Computed properties of Li2InICl2 (I-42m)

This crystal was derived from Li2TlI3 (P-4m2; itself a constructed crystal) by replacing 66.7% of the I by Cl in an ordered pattern, then replacing Tl by In.

How was it computed?
Our DFT code relaxed the cell in HSE06, with our DFT code's soft PAW datasets, plane waves to 420 eV, Gaussian smearing of 0.02 eV. A copy was also relaxed with r2SCAN (our DFT code) and the machine-learned potential PET-MAD-S 1.6.

Computing times, on virtual CPUs of a shared AMD EPYC server
Method | k-points | One run
HSE06 (our DFT code) | 4×4×4 | 90 s on 2 CPUs
r2SCAN (our DFT code) | 4×4×4 | 44 s on 1 CPU
MS2 (GPAW) | 4×4×4 | not given
rMS-RPBEl (VASP) | 4×4×4 | not given
PET-MAD-S 1.6 | n/a | under 1 s on 1 CPU
One run is the wall time to compute the 12-atom cell from scratch, at fixed geometry with those k-points, plus any analysis of its bands, orbitals and charges, which differs between methods.

A machine-learned potential finds that this structure, once disturbed, distorts and gains at least 9 meV per atom. Spin-orbit coupling is left out of the properties listed below, though the crystal holds I. The formation energy's elemental references include the I2 molecule.

What does the calculation predict?
Property | Method and value
Band gap (eV) | HSE06 gives 3.39, r2SCAN gives 3.03
Formation energy (eV/atom) | HSE06 gives −1.414, r2SCAN gives −1.507, PET-MAD-S 1.6 gives −1.521
Volume per atom (Å³) | HSE06 gives 27.23, r2SCAN gives 26.83, PET-MAD-S 1.6 gives 26.67
Harmonic-mean electron mass (m_e) | HSE06 gives 0.601, r2SCAN gives 0.598

In HSE06 the gap is indirect. rMS-RPBEl in the program VASP disagrees on the harmonic-mean electron mass, giving 0.915 m_e. Local-orbital LDA in the program SIESTA disagrees on the volume per atom, giving 24.75 Å³.

What is known of its stability?
At 0 K, PBEsol in our DFT code finds it unstable against strain.

Where are the atoms?
The crystal is tetragonal, I-42m (No. 121), with a = 5.776 Å, c = 19.586 Å. Its sites are Li 8i (0.225, 0.225, 0.0644); Cl 4c (0, 1/2, 0), 4e (0, 0, 0.1375); I 4e (0, 0, 0.3485); In 4d (0, 1/2, 1/4).